Relaxed point defects in Hf7Sc2N10 (C2/m)

Each is one defect in a periodic cell, named by the atoms that it adds and removes. Nearby atoms may have rearranged, and its site needn't be the most stable one. Unless it was free, the lattice is the bulk crystal's, which may come from another functional.

One interstitial He atom (HeHf14N20Sc4), relaxed in r2SCAN with the lattice free:
39
Lattice="5.2921 -1.5941 0.0791 -0.0013 6.3721 0.0011 2.5935 1.5947 13.6771" pbc="T T T"
He 0.003 0.017 0.001
N 1.789 1.606 0.867
N 1.789 4.789 0.867
Hf 3.191 0.017 1.29
Hf 3.192 3.194 1.294
N 4.501 1.604 2.184
N 4.486 4.79 2.225
Hf 0.691 1.606 2.666
Hf 0.692 4.79 2.664
N 2.102 0.014 3.406
N 2.101 3.198 3.406
Hf 3.481 1.606 4.175
Hf 3.48 4.792 4.178
N 4.932 0.014 4.829
N 4.931 3.197 4.83
Sc 1.061 3.2 5.499
Sc 1.06 6.386 5.502
N 2.523 1.605 6.172
N 2.521 4.792 6.177
Hf 3.943 0.013 6.878
Hf 3.942 3.199 6.879
N 5.363 1.607 7.58
N 5.361 4.794 7.585
Sc 6.825 0.013 8.256
Sc 6.823 3.199 8.258
N 2.953 3.201 8.928
N 2.953 6.385 8.928
Hf 4.405 1.606 9.579
Hf 4.403 4.792 9.582
N 5.783 3.2 10.351
N 5.782 6.384 10.351
Hf 7.192 1.609 11.093
Hf 7.193 4.792 11.092
N 3.398 1.608 11.533
N 3.383 4.794 11.573
Hf 4.692 3.204 12.463
Hf 4.692 6.382 12.467
N 6.095 1.609 12.89
N 6.095 4.791 12.89
